Relaxed point defects in LaYO3 (Pnma)

Each is one defect in a periodic cell, named by the atoms that it adds and removes. Nearby atoms may have rearranged, and its site needn't be the most stable one. Unless it was free, the lattice is the bulk crystal's, which may come from another functional.

One interstitial Ni atom (La16NiO48Y16, charge -4), loosely relaxed in r2SCAN:
81
Lattice="0 0 11.7679 -6.0896 -8.5273 5.884 6.0896 -8.5273 5.884" pbc="T T T"
Y 3.027 -4.273 2.985
La -0.266 -2.1 3.06
O 1.311 -3.539 4.204
O -1.422 -3.657 4.265
O -0.412 -6.352 5.211
La -2.947 -6.494 5.759
Y 0.013 -8.451 5.928
Y -0.1 -4.221 5.984
La 3.478 -6.179 6.051
O 0.325 -2.063 6.702
O -4.077 -8.347 6.889
O 1.973 -4.646 6.991
O 1.834 -7.729 7.052
O 4.881 -7.877 7.629
O -1.071 -8.04 7.846
O 3.354 -10.611 7.952
O -2.661 -10.694 8.114
O -0.737 -4.563 8.195
Y -3.027 -4.364 8.574
Y 3.046 -8.546 8.746
Y 2.936 -12.673 8.824
La 0.388 -6.443 8.814
La -0.336 -10.578 8.91
Y -3.038 -8.507 8.851
La -0.336 -2.273 8.989
O 0.668 -12.576 9.389
O -3.296 -6.434 9.611
O 2.78 -6.358 9.607
O -4.928 -9.012 9.937
O 1.164 -9.007 9.926
O 1.357 -3.614 10.17
O 4.325 -8.984 10.524
O -1.837 -9.233 10.634
O -1.886 -12.387 10.736
O -1.899 -3.845 10.707
O -0.251 -14.978 10.943
O -0.286 -6.442 11.063
Ni 3.269 -12.428 11.511
Y 0.328 -12.834 11.725
La -3.338 -10.814 11.683
Y -0.044 -8.556 11.789
Y -6.041 -8.505 11.799
La -2.73 -6.246 11.847
Y 0.013 -4.282 11.816
Y -0.004 -0.011 11.766
La 3.325 -6.437 11.942
La 2.858 -10.218 12.003
O 0.372 -10.68 12.518
O 0.324 -2.174 12.523
O -4.217 -7.871 12.848
O 1.842 -8.005 12.989
O 1.713 -4.999 13.086
O 1.509 -14.064 13.224
O 4.779 -7.94 13.521
O -1.276 -4.957 13.499
O -1.19 -13.335 13.56
O -1.131 -8.013 13.644
O -2.674 -10.641 13.946
O 3.367 -10.623 14.354
Y -3.095 -8.538 14.637
La 0.169 -14.922 14.742
La 0.194 -6.358 14.672
Y -3.013 -12.74 14.76
La -0.303 -10.624 14.797
Y 3.051 -8.446 14.886
O -3.461 -6.391 15.203
O 2.65 -6.36 15.584
O 1.15 -12.238 15.769
O -4.891 -9.154 15.834
O 1.158 -9.093 15.897
O -1.762 -12.011 16.437
O -1.871 -8.989 16.498
O 4.251 -9.149 16.597
O -0.375 -14.868 17.05
La 2.72 -10.82 17.41
Y -0.051 -12.722 17.645
La -3.353 -10.517 17.579
O 0.327 -10.6 18.406
O 1.908 -13.192 18.589
O -1.426 -13.464 19.259
La 0.266 -14.808 20.44

One interstitial Ni atom (La16NiO48Y16, charge -3, atomic moments summing to 0.6 μB), loosely relaxed in r2SCAN:
81
Lattice="0 0 11.7679 -6.0896 -8.5273 5.884 6.0896 -8.5273 5.884" pbc="T T T"
Y 3.024 -4.273 2.986
La -0.252 -2.069 3.054
O -1.391 -3.668 4.246
O 1.325 -3.519 4.21
O -0.417 -6.351 5.224
La -2.909 -6.561 5.802
Y 0.028 -8.46 5.939
Y -0.053 -4.222 5.954
La 3.476 -6.185 6.054
O 0.32 -2.066 6.698
O -4.088 -8.354 6.891
O 1.966 -4.645 6.99
O 1.83 -7.724 7.063
O 4.882 -7.897 7.632
O -1.09 -8.005 7.828
O 3.364 -10.619 7.964
O -2.663 -10.692 8.114
O -0.818 -4.583 8.094
Y -3.068 -4.352 8.583
Y 2.966 -12.69 8.801
Y 3.038 -8.543 8.753
La 0.373 -6.408 8.8
La -0.334 -10.61 8.919
Y -3.033 -8.511 8.855
La -0.342 -2.27 8.977
O 0.748 -12.56 9.467
O -3.314 -6.427 9.6
O 2.777 -6.36 9.609
O -4.924 -8.995 9.947
O 1.183 -9.052 9.954
O 1.312 -3.652 10.123
O 4.328 -8.984 10.527
O -1.839 -9.229 10.633
O -1.867 -12.381 10.729
O -1.906 -3.847 10.673
O -0.27 -14.981 10.948
O -0.298 -6.445 11.045
Ni 3.306 -12.381 11.471
La -3.319 -10.811 11.684
Y 0.322 -12.841 11.755
Y -6.04 -8.499 11.811
Y -0.057 -8.549 11.782
La -2.742 -6.251 11.825
Y 0.005 -4.287 11.81
Y -0.015 -0.02 11.756
La 3.33 -6.422 11.94
La 2.838 -10.179 11.992
O 0.374 -10.683 12.516
O 0.322 -2.181 12.517
O -4.236 -7.832 12.886
O 1.852 -8.021 12.972
O 1.714 -4.995 13.08
O 1.521 -14.077 13.216
O 4.774 -7.93 13.522
O -1.295 -4.978 13.479
O -1.186 -13.341 13.556
O -1.13 -8.02 13.649
O -2.67 -10.639 13.953
O 3.358 -10.612 14.29
Y -3.097 -8.539 14.642
La 0.168 -14.942 14.743
La 0.179 -6.36 14.676
Y -3.009 -12.742 14.762
La -0.3 -10.618 14.792
Y 3.048 -8.436 14.893
O -3.444 -6.394 15.291
O 2.635 -6.357 15.587
O 1.156 -12.235 15.767
O -4.898 -9.16 15.831
O 1.16 -9.097 15.901
O -1.772 -12.013 16.447
O -1.89 -8.961 16.527
O 4.252 -9.174 16.577
O -0.378 -14.861 17.046
La 2.726 -10.822 17.427
Y -0.047 -12.721 17.641
La -3.36 -10.524 17.584
O 0.336 -10.603 18.418
O 1.912 -13.189 18.607
O -1.387 -13.44 19.292
La 0.268 -14.808 20.457

One interstitial Ni atom (La16NiO48Y16, charge -1, atomic moments summing to 0.6 μB), loosely relaxed in r2SCAN:
81
Lattice="0 0 11.7679 -6.0896 -8.5273 5.884 6.0896 -8.5273 5.884" pbc="T T T"
La -0.312 -2.251 3.07
O 1.127 -3.792 4.105
O -1.798 -3.481 4.695
O -0.427 -6.363 5.212
La -2.865 -6.797 5.743
Y 6.028 -8.562 5.927
Y 0.065 -8.492 5.883
Ni -3.039 -4.254 5.891
La 3.418 -6.195 6.017
Y -0.118 -4.276 6.024
O 0.292 -2.079 6.65
O -4.223 -8.165 7.041
O 1.834 -7.763 7.033
O 1.967 -4.61 6.953
O 4.882 -7.776 7.66
O -1.141 -8.065 7.764
O -2.681 -10.723 8.087
O 3.354 -10.594 8.077
O -0.719 -4.53 8.198
La -0.332 -10.534 8.846
Y 3.075 -8.469 8.764
La 0.343 -6.504 8.814
Y -2.905 -4.342 8.774
Y 2.915 -12.697 8.892
Y -3.067 -8.567 8.901
La -0.256 -2.15 8.934
O 0.729 -12.506 9.467
O -3.343 -6.443 9.592
O 2.69 -6.313 9.578
O 1.145 -8.968 9.897
O -4.874 -9.262 10.007
O 1.374 -3.498 10.176
O -1.823 -9.276 10.629
O 4.227 -8.865 10.629
O -1.955 -12.428 10.71
O -1.933 -3.884 10.787
O -0.281 -14.959 11.014
O -0.339 -6.417 11.062
Y 0.128 -12.763 11.64
La -3.406 -10.843 11.648
Y -6.02 -8.475 11.739
Y -0.056 -8.545 11.783
Y 0.045 -4.269 11.808
La 2.876 -10.241 11.926
La 3.362 -6.491 11.88
La -2.723 -6.223 11.884
O 0.437 -10.674 12.448
O 0.343 -2.163 12.577
O 1.932 -8.114 12.891
O -4.248 -7.815 12.869
O 1.81 -13.554 12.969
O 1.763 -5.043 13.004
O -1.114 -13.243 13.563
O 4.872 -7.997 13.556
O -1.158 -7.889 13.586
O -1.171 -4.726 13.685
O -2.665 -10.625 13.895
O 3.423 -10.66 14.19
La 0.326 -14.791 14.589
Y -3.052 -8.543 14.577
Y -3.029 -12.725 14.748
La -0.245 -10.721 14.745
La 0.256 -6.32 14.682
Y 3.038 -4.314 14.682
Y 3.06 -8.494 14.855
O -3.415 -6.378 15.247
O 2.675 -6.412 15.539
O 1.182 -12.309 15.75
O 1.154 -9.134 15.835
O -4.863 -9.04 15.878
O -1.752 -11.997 16.427
O -1.925 -8.922 16.541
O 4.251 -9.216 16.568
O -0.332 -14.875 16.851
Y -0.033 -12.771 17.626
La 2.737 -10.818 17.555
La -3.349 -10.55 17.554
O 0.35 -10.621 18.365
O 1.947 -13.151 18.645
O -1.362 -13.539 19.257
La 0.266 -14.887 20.496

One interstitial Ni atom (La16NiO48Y16, charge +1, atomic moments summing to 1 μB), loosely relaxed in r2SCAN:
81
Lattice="0 0 11.7679 -6.0896 -8.5273 5.884 6.0896 -8.5273 5.884" pbc="T T T"
Y -2.995 -4.233 3.014
La -0.257 -2.185 2.99
O 1.25 -3.677 4.026
O -1.731 -3.545 4.79
O -0.369 -6.46 4.999
Y 0.175 -4.493 5.736
La -2.765 -6.467 6.003
La 3.424 -6.328 5.956
Ni -1.607 -2.933 6.647
O 0.264 -2.158 6.637
O -4.2 -8.038 7.001
O 1.811 -7.796 7.004
O 1.963 -4.741 6.956
O -1.252 -4.911 7.529
O -1.209 -7.958 7.663
O 4.885 -7.887 7.656
O -2.698 -10.699 8.055
O 3.425 -10.623 8.107
Y 3.029 -8.484 8.724
La 0.258 -6.461 8.743
La -0.322 -10.714 8.846
Y -3.066 -8.576 8.849
Y -3.06 -4.317 8.832
La -0.236 -2.093 9.058
O 2.615 -6.366 9.529
O -3.389 -6.437 9.607
O -4.978 -9.104 9.94
O 1.101 -9.033 9.887
O 1.251 -12.089 10.049
O 1.221 -3.646 10.001
O -1.904 -9.252 10.613
O -1.838 -3.773 10.64
O -1.928 -12.371 10.723
O 4.059 -8.781 10.702
O -0.326 -14.936 11.009
O -0.39 -6.416 11.003
La 2.48 -10.372 11.514
La -3.362 -10.778 11.695
Y -0.153 -8.539 11.729
Y -0.001 -17.051 11.783
Y 0.023 -12.801 11.803
Y 6.068 -8.535 11.791
La 3.31 -6.548 11.753
Y 0.047 -4.3 11.785
La -2.793 -6.323 11.874
O 0.281 -10.658 12.54
O 0.367 -2.158 12.497
O 1.838 -8.106 12.839
O -4.297 -7.85 12.939
O 1.87 -5.001 12.915
O 1.786 -13.536 12.99
O -1.264 -7.852 13.501
O -1.151 -13.361 13.632
O 4.89 -7.896 13.597
O -1.093 -4.756 13.668
O 3.473 -10.702 13.992
O -2.714 -10.637 13.952
La 0.341 -6.455 14.512
La 0.302 -14.933 14.646
Y -3.035 -12.776 14.73
Y 3.063 -8.561 14.729
Y -3.041 -8.502 14.689
Y 3.084 -4.325 14.673
La -0.316 -10.7 14.841
O -3.41 -6.352 15.483
O 2.689 -6.437 15.471
O 1.191 -9.16 15.812
O 1.217 -12.217 15.868
O -4.872 -9.072 15.867
O -1.819 -12.145 16.51
O 4.275 -9.208 16.502
O -1.843 -9.107 16.484
O -0.348 -14.893 16.945
La -3.326 -10.608 17.547
La 2.769 -10.772 17.567
Y 0.035 -8.536 17.619
Y -0.006 -12.789 17.663
O 0.399 -10.636 18.393
O 1.97 -13.221 18.771
O -0.989 -13.172 19.63
La 0.32 -14.927 20.511

One interstitial Ni atom (La16NiO48Y16, charge +3, atomic moments summing to 2.8 μB), loosely relaxed in r2SCAN:
81
Lattice="0 0 11.7679 -6.0896 -8.5273 5.884 6.0896 -8.5273 5.884" pbc="T T T"
La -0.231 -2.066 2.949
Y -2.986 -4.259 3.006
O 1.259 -3.578 4.039
O -0.406 -6.49 4.951
O -1.785 -3.579 4.963
Y 0.312 -4.63 5.639
Y -6.061 -8.522 5.883
La -2.778 -6.482 5.958
La 3.469 -6.374 5.973
Ni -1.42 -2.943 6.655
O 0.217 -2.186 6.65
O 2.005 -4.754 6.932
O -4.184 -8.051 6.98
O 1.831 -7.807 7.009
O -1.125 -4.642 7.515
O -1.213 -7.811 7.635
O 4.922 -8.005 7.673
O -2.703 -10.682 8.06
O 3.447 -10.66 8.157
Y 3.034 -8.504 8.737
La -0.343 -10.772 8.836
Y -3.026 -8.54 8.829
La 0.314 -6.394 8.77
Y -3.085 -4.327 8.85
La -0.208 -2.189 9.234
O 2.641 -6.406 9.535
O -3.36 -6.401 9.612
O 1.093 -9.053 9.882
O -5.002 -8.979 9.892
O 1.253 -12.115 10.04
O 1.23 -3.779 10.005
O -1.901 -9.272 10.581
O -1.789 -3.705 10.592
O -1.896 -12.377 10.698
O 4.084 -8.915 10.724
O -0.305 -14.962 10.994
O -0.401 -6.422 10.997
La 2.367 -10.377 11.45
La -3.29 -10.799 11.687
Y -0.187 -8.535 11.706
Y 0.038 -12.839 11.811
La 3.312 -6.558 11.78
Y 0.052 -4.341 11.834
La -2.795 -6.346 11.908
O 0.24 -10.673 12.509
O 0.361 -2.177 12.457
O 1.812 -8.125 12.831
O 1.859 -5.044 12.94
O 1.826 -13.528 12.982
O -4.32 -7.858 12.954
O -1.291 -7.917 13.487
O 4.85 -7.818 13.541
O -1.158 -13.462 13.593
O 3.505 -10.73 13.744
O -1.134 -4.846 13.657
O -2.721 -10.67 13.951
La 0.336 -6.561 14.469
La 0.319 -15.006 14.635
Y -2.986 -12.808 14.727
Y -3.062 -8.528 14.693
Y 3.083 -8.543 14.703
Y 3.068 -4.33 14.673
La -0.316 -10.648 14.838
O -3.432 -6.376 15.468
O 2.674 -6.441 15.494
O 1.187 -9.104 15.774
O 1.28 -12.13 15.884
O -4.834 -9.172 15.903
O 4.306 -9.255 16.437
O -1.779 -12.123 16.474
O -1.84 -9.098 16.489
O -0.348 -14.887 16.918
Y 0.007 -12.777 17.638
La 2.779 -10.759 17.602
La -3.287 -10.611 17.558
Y 0.041 -8.533 17.633
Y -0.007 -16.994 17.656
O 0.407 -10.628 18.391
O 1.976 -13.215 18.784
O -1.018 -13.159 19.586
La 0.307 -14.886 20.489

One interstitial Co atom (CoLa16O48Y16, charge +3, atomic moments summing to 3.8 μB), loosely relaxed in r2SCAN:
81
Lattice="0 0 11.7679 -6.0896 -8.5273 5.884 6.0896 -8.5273 5.884" pbc="T T T"
Y -3.016 -4.265 2.97
La -0.237 -2.048 2.972
O 1.257 -3.564 4.059
O -0.4 -6.475 4.974
O -1.816 -3.621 4.965
Y 0.35 -4.615 5.667
Y -6.021 -8.504 5.907
La 3.472 -6.494 5.964
La -2.795 -6.367 6.001
Co -1.496 -3.007 6.643
O 0.183 -2.226 6.652
O 1.997 -8.122 6.852
O -4.225 -7.887 7.043
O 1.908 -5.02 7.03
O -1.191 -4.683 7.518
O -1.189 -7.799 7.636
O 4.958 -8.032 7.725
O -2.7 -10.641 8.063
O 3.44 -10.673 8.16
La -0.349 -10.748 8.848
Y -3.024 -8.504 8.803
Y 3.037 -8.521 8.772
La 0.287 -6.366 8.819
La -0.203 -2.136 9.21
O 2.619 -6.433 9.535
O -3.369 -6.364 9.614
O -4.947 -9.021 9.948
O 1.079 -9.039 9.885
O 1.236 -12.115 10.038
O 1.184 -3.796 9.976
O -1.947 -9.118 10.631
O -1.784 -3.579 10.579
O -1.894 -12.221 10.672
O 4.099 -8.984 10.719
O -0.309 -14.93 11.001
O -0.424 -6.374 11.024
La 2.327 -10.386 11.462
La -3.333 -10.654 11.652
Y -0.162 -8.496 11.719
Y -0.025 -12.802 11.8
Y 6.047 -8.486 11.782
La 3.311 -6.466 11.777
Y -0.007 -4.284 11.837
La -2.829 -6.412 11.914
O 0.222 -10.627 12.518
O 0.385 -2.141 12.501
O 1.82 -8.052 12.827
O 1.861 -4.949 12.919
O 1.821 -13.39 12.981
O -4.306 -7.952 12.965
O -1.282 -7.92 13.516
O 4.846 -7.795 13.539
O -1.196 -13.479 13.567
O -1.152 -4.845 13.661
O 3.538 -10.685 13.763
O -2.758 -10.688 13.932
La 0.32 -6.52 14.478
La 0.311 -14.966 14.631
Y -3.016 -12.817 14.686
Y -3.051 -8.536 14.739
Y 3.074 -8.502 14.686
Y 3.062 -4.298 14.702
Y 2.985 -12.811 14.799
La -0.336 -10.645 14.846
O -3.427 -6.384 15.503
O 2.658 -6.408 15.491
O 1.186 -9.108 15.762
O 1.244 -12.114 15.898
O -4.791 -9.197 15.963
O -1.84 -12.252 16.5
O -1.793 -9.22 16.46
O 4.304 -9.124 16.454
O -0.344 -14.91 16.922
La -3.282 -10.703 17.551
La 2.757 -10.598 17.609
Y 0.008 -8.535 17.624
Y 0.016 -12.783 17.651
O 0.367 -10.647 18.389
O 1.895 -13.346 18.84
O -1.043 -13.153 19.593
La 0.307 -14.867 20.484

One interstitial Co atom (CoLa16O48Y16, charge +1, atomic moments summing to 2 μB), loosely relaxed in r2SCAN:
81
Lattice="0 0 11.7679 -6.0896 -8.5273 5.884 6.0896 -8.5273 5.884" pbc="T T T"
La -0.253 -2.279 2.973
O 1.141 -3.87 4.02
O -1.79 -3.46 4.735
O -0.331 -6.433 5.127
Y 6.043 -8.513 5.922
La -2.655 -6.873 5.923
Co -3.036 -4.254 5.894
Y -0.011 -4.289 5.918
La 3.364 -6.263 5.976
O 0.368 -2.135 6.642
O -4.151 -8.271 6.974
O 1.846 -7.814 7.025
O 1.901 -4.707 6.984
O 4.883 -7.743 7.648
O -1.308 -5.038 7.569
O -1.123 -8.155 7.742
O -2.651 -10.739 8.102
O 3.434 -10.562 8.086
La 0.284 -6.521 8.733
Y 3.022 -12.727 8.847
Y 3.099 -8.436 8.756
Y -3.015 -4.31 8.82
La -0.272 -10.517 8.932
Y -3.092 -8.6 8.91
Y 2.99 -4.188 8.862
La -0.298 -1.958 8.887
O -3.425 -6.474 9.579
O 2.663 -6.297 9.566
O 1.133 -8.882 9.922
O -4.876 -9.296 10.015
O 1.191 -3.507 9.984
O 1.314 -11.998 10.092
O -1.836 -9.223 10.639
O -1.897 -12.333 10.685
O 4.162 -8.766 10.689
O -1.942 -3.86 10.698
O -0.358 -14.901 11.025
O -0.394 -6.377 10.983
Y 0.022 -12.746 11.744
La -3.357 -10.77 11.685
La 2.662 -10.163 11.74
Y -6.033 -8.524 11.742
Y 0.035 -4.263 11.72
Y -0.109 -8.46 11.814
La 3.371 -6.432 11.816
La -2.776 -6.27 11.831
O 0.338 -10.604 12.537
O 0.331 -2.14 12.479
O 1.8 -13.574 12.929
O 1.911 -8.045 12.865
O -4.236 -7.843 12.889
O 1.861 -4.901 12.891
O -1.228 -7.731 13.545
O -1.132 -13.167 13.643
O 4.976 -8.161 13.659
O -1.088 -4.612 13.676
O -2.678 -10.594 13.944
O 3.384 -10.694 14.003
Y -3.003 -8.493 14.633
La 0.311 -6.25 14.637
La 0.265 -14.762 14.688
La -0.299 -10.787 14.796
Y 3.014 -8.543 14.798
O -3.374 -6.343 15.429
O 2.688 -6.444 15.488
O 1.095 -12.428 15.756
O -4.963 -8.877 15.775
O 1.237 -9.305 15.887
O -1.852 -12.14 16.541
O 4.245 -9.193 16.544
O -1.903 -8.993 16.569
O -0.323 -14.896 16.951
La 2.787 -10.767 17.603
La -3.363 -10.609 17.622
Y 0.121 -8.576 17.617
Y -0.023 -12.774 17.715
O 0.403 -10.659 18.449
O 1.955 -13.176 18.734
O -1.18 -13.529 19.449
La 0.307 -15.077 20.549
Y -2.981 -12.85 20.569

One interstitial Co atom (CoLa16O48Y16, charge -1), loosely relaxed in r2SCAN:
81
Lattice="0 0 11.7679 -6.0896 -8.5273 5.884 6.0896 -8.5273 5.884" pbc="T T T"
La -0.31 -2.156 3.078
O 1.15 -3.706 4.113
O -1.811 -3.428 4.713
O -0.4 -6.352 5.176
La -2.856 -6.729 5.776
Y 0.05 -8.478 5.905
Co -3.043 -4.311 5.91
La 3.403 -6.219 6.013
Y -0.098 -4.26 5.961
O 0.318 -2.069 6.652
O -4.222 -8.193 7.024
O 1.83 -7.764 7.043
O 1.934 -4.646 6.972
O 4.889 -7.856 7.662
O -1.141 -7.985 7.761
O -2.672 -10.7 8.078
O 3.381 -10.617 8.078
O -0.839 -4.559 8.073
Y 3.051 -8.48 8.772
La 0.334 -6.419 8.795
Y -2.984 -4.303 8.781
Y 2.984 -12.741 8.896
La -0.317 -10.598 8.865
Y -3.039 -8.547 8.884
La -0.269 -2.197 8.927
O 0.846 -12.465 9.595
O -3.372 -6.424 9.605
O 2.691 -6.337 9.59
O 1.185 -9.067 9.933
O -4.88 -9.182 9.987
O 1.314 -3.586 10.122
O -1.813 -9.28 10.611
O 4.262 -8.873 10.605
O -1.938 -12.407 10.711
O -1.927 -3.875 10.765
O -0.299 -14.97 11.01
O -0.347 -6.429 11.048
La -3.391 -10.81 11.649
Y 0.114 -12.783 11.708
Y -0.047 -8.552 11.759
Y -6.017 -8.464 11.756
Y 0.037 -4.284 11.828
La 2.855 -10.271 11.861
La 3.372 -6.466 11.885
La -2.733 -6.236 11.876
O 0.418 -10.685 12.484
O 0.329 -2.178 12.572
O 1.934 -8.086 12.88
O -4.228 -7.828 12.862
O 1.766 -13.62 13.019
O 1.789 -5.024 12.994
O 4.875 -7.932 13.549
O -1.152 -13.334 13.556
O -1.129 -7.994 13.61
O -1.187 -4.826 13.659
O -2.673 -10.648 13.901
O 3.426 -10.631 14.138
La 0.309 -14.884 14.592
Y -3.069 -8.553 14.596
Y -3.013 -12.743 14.746
La 0.288 -6.413 14.664
Y 3.023 -4.289 14.693
La -0.272 -10.631 14.769
Y 3.074 -8.492 14.831
O -3.427 -6.41 15.249
O 2.697 -6.393 15.524
O 1.204 -12.189 15.793
O 1.112 -9.006 15.792
O -4.873 -9.103 15.867
O -1.775 -12.009 16.443
O -1.922 -8.95 16.541
O 4.244 -9.227 16.552
O -0.326 -14.854 16.87
Y -0.025 -12.748 17.611
La 2.752 -10.807 17.579
La -3.359 -10.554 17.557
Y 6.032 -8.575 17.668
O 0.363 -10.602 18.375
O 1.942 -13.153 18.668
O -1.305 -13.447 19.313
La 0.27 -14.843 20.506

One interstitial Co atom (CoLa16O48Y16, charge -3), loosely relaxed in r2SCAN:
81
Lattice="0 0 11.7679 -6.0896 -8.5273 5.884 6.0896 -8.5273 5.884" pbc="T T T"
La -0.254 -2.139 3.084
O 1.206 -3.693 4.096
O -1.78 -3.522 4.644
O -0.287 -6.39 5.143
La -3.426 -6.4 5.711
Y -0.099 -8.519 5.972
La 3.312 -6.406 5.995
Y -0.078 -4.261 5.951
O 0.362 -2.077 6.587
Co -1.436 -6.376 6.888
O 1.891 -7.946 6.97
O 1.89 -4.863 6.969
O -4.462 -7.945 7.187
O 4.806 -7.903 7.628
O 3.385 -10.652 7.97
O -2.684 -10.619 8.059
O -0.704 -4.283 8.139
O -0.675 -8.522 8.183
La 0.348 -6.394 8.741
Y -3.03 -12.756 8.809
La -0.252 -10.684 8.842
Y 3.021 -8.571 8.789
Y -2.873 -8.315 8.751
Y -2.893 -4.471 8.758
La -0.269 -2.138 8.855
O 2.721 -6.401 9.584
O -3.614 -6.389 9.808
O -4.874 -9.137 9.956
O 1.316 -12.324 10.077
O 1.339 -9.284 10.119
O 1.324 -3.539 10.101
O -1.831 -12.102 10.572
O 4.266 -9.115 10.575
O -1.972 -8.901 10.792
O -1.949 -3.845 10.764
O -0.245 -14.926 10.994
O -0.301 -6.399 11.07
La -3.409 -10.567 11.564
La 2.751 -10.646 11.653
Y -0.085 -12.721 11.793
Y 0.007 -8.541 11.77
La 3.332 -6.388 11.833
Y 0.002 -4.26 11.775
La -2.719 -6.413 11.903
O 0.337 -2.148 12.548
O 0.345 -10.651 12.554
O -4.23 -8.012 12.871
O 1.904 -7.953 12.878
O 1.923 -4.805 12.869
O 1.621 -13.388 13.076
O -1.29 -13.452 13.503
O 4.926 -7.939 13.57
O -1.075 -4.835 13.643
O -1.066 -8.006 13.661
O -2.694 -10.68 13.856
O 3.397 -10.688 13.942
La 0.257 -14.939 14.583
Y -2.985 -4.217 14.645
Y -3.061 -12.758 14.667
Y -2.998 -8.589 14.656
Y 3.059 -8.552 14.682
La 0.337 -6.414 14.699
La -0.254 -10.625 14.853
O -3.36 -6.404 15.083
O 2.757 -6.387 15.434
O 1.225 -12.151 15.842
O 1.191 -9.057 15.859
O -4.784 -9.028 15.955
O -1.799 -9.265 16.434
O 4.252 -9.193 16.449
O -1.828 -12.22 16.462
O -0.43 -14.922 16.901
La 2.681 -10.728 17.442
La -3.348 -10.694 17.541
Y 0.006 -17.024 17.604
Y 0.018 -12.82 17.595
Y 6.008 -8.606 17.67
O 0.362 -10.712 18.344
O 1.861 -13.328 18.754
O -1.141 -13.337 19.468
La 0.323 -14.912 20.462

One interstitial Co atom (CoLa16O48Y16, charge -2, atomic moments summing to 0.6 μB), loosely relaxed in r2SCAN:
81
Lattice="0 0 11.7679 -6.0896 -8.5273 5.884 6.0896 -8.5273 5.884" pbc="T T T"
La -0.321 -2.258 3.083
O 1.14 -3.787 4.108
O -1.753 -3.464 4.647
O -0.421 -6.362 5.198
La -2.907 -6.703 5.723
Y 6.033 -8.556 5.935
Y 0.045 -8.477 5.878
La 3.421 -6.19 6.016
Y -0.146 -4.276 6.03
O 0.276 -2.079 6.658
O 1.83 -7.756 7.032
O 1.968 -4.61 6.954
O -4.232 -8.144 7.054
O 4.873 -7.758 7.651
O -1.127 -8.084 7.783
O -2.681 -10.719 8.082
O 3.339 -10.594 8.055
O -0.688 -4.534 8.231
Y -2.895 -4.345 8.75
La -0.335 -10.519 8.839
Y 3.077 -8.479 8.762
La 0.346 -6.518 8.825
Y 2.904 -12.693 8.913
Y -3.068 -8.557 8.901
La -0.254 -2.16 8.945
O 0.697 -12.506 9.432
O -3.328 -6.443 9.608
O 2.692 -6.319 9.585
O 1.137 -8.951 9.883
O -4.862 -9.276 10.014
O 1.385 -3.491 10.188
O -1.82 -9.279 10.632
O 4.244 -8.896 10.607
O -1.958 -12.427 10.71
O -1.926 -3.879 10.794
O -0.266 -14.957 11.004
O -0.327 -6.421 11.078
Y 0.156 -12.762 11.634
La -3.411 -10.846 11.65
Y -6.024 -8.48 11.73
Co 3.051 -12.78 11.773
Y -0.036 -8.56 11.79
Y 0.045 -4.265 11.811
La 2.918 -10.334 11.945
La 3.352 -6.505 11.888
La -2.716 -6.221 11.902
O 0.43 -10.676 12.465
O 0.342 -2.158 12.572
O -4.237 -7.847 12.845
O 1.926 -8.102 12.908
O 1.765 -13.573 13.013
O 1.763 -5.041 13.007
O -1.128 -13.245 13.559
O 4.873 -7.993 13.553
O -1.143 -7.909 13.597
O -1.172 -4.74 13.676
O -2.677 -10.63 13.9
O 3.438 -10.653 14.256
La 0.333 -14.777 14.583
Y -3.049 -8.543 14.581
Y -3.033 -12.729 14.749
La 0.262 -6.318 14.679
Y 3.04 -4.309 14.683
La -0.251 -10.716 14.751
Y 3.058 -8.494 14.851
O -3.429 -6.385 15.18
O 2.685 -6.407 15.535
O 1.177 -12.302 15.754
O 1.156 -9.132 15.843
O -4.864 -9.045 15.88
O -1.755 -11.996 16.425
O -1.917 -8.933 16.525
O 4.245 -9.188 16.587
O -0.335 -14.878 16.859
La 2.725 -10.815 17.53
La -3.343 -10.531 17.549
Y -0.038 -12.773 17.623
O 0.336 -10.617 18.354
O 1.936 -13.157 18.637
O -1.375 -13.546 19.245
La 0.266 -14.879 20.485

One interstitial Co atom (CoLa16O48Y16, atomic moments summing to 1 μB), loosely relaxed in r2SCAN:
81
Lattice="0 0 11.7679 -6.0896 -8.5273 5.884 6.0896 -8.5273 5.884" pbc="T T T"
La -0.296 -2.136 3.065
O 1.146 -3.704 4.1
O -1.836 -3.451 4.748
O -0.399 -6.359 5.187
La -2.806 -6.837 5.805
Y 0.077 -8.494 5.905
Y -0.048 -4.27 5.949
La 3.395 -6.234 6.006
O 0.332 -2.072 6.638
O -4.23 -8.196 7.034
O 1.839 -7.774 7.043
O 1.939 -4.653 6.967
O -1.159 -7.983 7.734
O 4.898 -7.874 7.674
O -0.881 -4.574 8.022
O -2.669 -10.704 8.082
O 3.389 -10.62 8.088
Y 3.052 -8.476 8.777
La 0.326 -6.421 8.787
Y -2.986 -4.297 8.819
Y 2.994 -12.743 8.85
La -0.31 -10.607 8.871
Y -3.038 -8.558 8.887
La -0.265 -2.192 8.905
O 0.887 -12.46 9.645
O -3.38 -6.418 9.583
O 2.684 -6.335 9.586
O 1.18 -9.06 9.938
O -4.882 -9.167 9.99
O 1.298 -3.595 10.107
O -1.821 -9.268 10.616
O 4.258 -8.867 10.612
O -1.94 -12.397 10.71
O -1.931 -3.873 10.757
O -0.321 -14.964 11.026
O -0.361 -6.425 11.036
Y 0.055 -12.765 11.718
La -3.386 -10.798 11.658
Co 3.045 -12.787 11.78
Y -6.022 -8.46 11.768
Y -0.066 -8.54 11.761
Y 0.032 -4.288 11.823
La 2.816 -10.2 11.854
La 3.376 -6.452 11.882
La -2.738 -6.245 11.863
O 0.405 -10.678 12.481
O 0.329 -2.181 12.569
O 1.833 -13.593 12.927
O 1.928 -8.078 12.875
O -4.235 -7.809 12.882
O 1.794 -5.013 12.983
O -1.138 -13.333 13.57
O -1.139 -7.98 13.611
O 4.874 -7.93 13.554
O -1.188 -4.827 13.655
O -2.672 -10.642 13.908
O 3.417 -10.64 14.11
La 0.303 -14.9 14.6
Y -3.072 -8.548 14.6
Y -3.016 -12.743 14.742
La 0.282 -6.409 14.662
Y 3.025 -4.292 14.693
La -0.271 -10.633 14.772
Y 3.077 -8.492 14.828
O -3.412 -6.399 15.32
O 2.685 -6.396 15.522
O 1.2 -12.206 15.784
O 1.126 -9.026 15.8
O -4.872 -9.102 15.869
O -1.783 -12.023 16.452
O 4.244 -9.229 16.545
O -1.918 -8.955 16.552
O -0.325 -14.855 16.862
Y -0.02 -12.749 17.613
La 2.758 -10.798 17.582
La -3.367 -10.579 17.559
Y 6.031 -8.576 17.661
O 0.376 -10.61 18.388
O 1.947 -13.161 18.675
O -1.287 -13.44 19.329
La 0.272 -14.847 20.528
